Relaxed structures from a DFT study of Ge(OMe)4 adsorbed on bare Cu(111)

They can include metastable forms and reference structures, such as a clean host or a free molecule. Learned potentials proposed many of the starting structures, and made any amorphous part.

A slab (C4Cu64GeH12O4), relaxed in vdW-DF2 with the first 32 atoms held:
85
Lattice="10.6168 0 0 -5.3084 9.1944 0 0 0 28.4661" pbc="T T F"
Cu 0 1.533 5.271
Cu 2.655 1.533 5.271
Cu 5.308 1.533 5.271
Cu 7.963 1.533 5.271
Cu -1.327 3.831 5.271
Cu 1.327 3.831 5.271
Cu 3.981 3.831 5.271
Cu 6.636 3.831 5.271
Cu -2.655 6.13 5.271
Cu 0 6.13 5.271
Cu 2.655 6.13 5.271
Cu 5.308 6.13 5.271
Cu -3.981 8.428 5.271
Cu -1.327 8.428 5.271
Cu 1.327 8.428 5.271
Cu 3.981 8.428 5.271
Cu 1.327 0.766 7.439
Cu 3.981 0.766 7.439
Cu 6.636 0.766 7.439
Cu 9.289 0.766 7.439
Cu 0 3.065 7.439
Cu 2.655 3.065 7.439
Cu 5.308 3.065 7.439
Cu 7.963 3.065 7.439
Cu -1.327 5.363 7.439
Cu 1.327 5.363 7.439
Cu 3.981 5.363 7.439
Cu 6.636 5.363 7.439
Cu -2.655 7.662 7.439
Cu 0 7.662 7.439
Cu 2.655 7.662 7.439
Cu 5.308 7.662 7.439
Cu 6.623 6.903 9.548
Cu -0.015 0.026 9.583
Cu 2.634 0.043 9.615
Cu 5.289 0.002 9.556
Cu 7.952 0.036 9.604
Cu 3.94 2.321 9.59
Cu 6.646 2.305 9.591
Cu -2.636 4.599 9.593
Cu -0.009 4.581 9.632
Cu 2.632 4.591 9.598
Cu 5.272 4.597 9.584
Cu -1.351 6.903 9.555
Cu 1.316 6.899 9.551
Cu 3.973 6.902 9.557
Cu 1.302 2.31 9.651
Cu 9.273 2.315 9.69
Cu 5.282 1.504 11.639
Cu 6.625 3.871 11.685
Cu -2.685 6.174 11.713
Cu -0.021 6.206 11.694
Cu 2.641 6.196 11.683
Cu 5.314 6.164 11.719
Cu -3.986 8.381 11.72
Cu -1.332 8.41 11.736
Cu 1.282 8.409 11.704
Cu 3.963 8.382 11.686
Cu -0.003 1.426 11.765
Cu 2.653 1.389 11.823
Cu 7.843 1.506 11.817
Cu 4.084 3.93 11.756
Cu -1.377 3.951 11.839
Cu 1.244 3.952 11.772
O 2.685 3.088 13.036
O 8.06 1.29 13.953
O -0.923 3.736 13.96
Ge -0.69 1.83 14.122
C 2.819 3.178 14.482
H 6.716 2.71 14.746
H 6.188 1.009 14.802
H 3.766 2.725 14.791
H 2.804 4.228 14.786
H -0.922 5.629 14.809
C 7.044 1.679 14.919
H 1.993 2.654 14.97
C -1.32 4.637 15.036
H -2.411 4.696 15.101
H 7.442 1.591 15.932
O -0.441 1.759 15.969
H -0.915 4.282 15.983
H -4.643 9.154 16.112
H 4.234 8.997 16.459
C -0.202 0.459 16.561
H -0.003 0.618 17.622
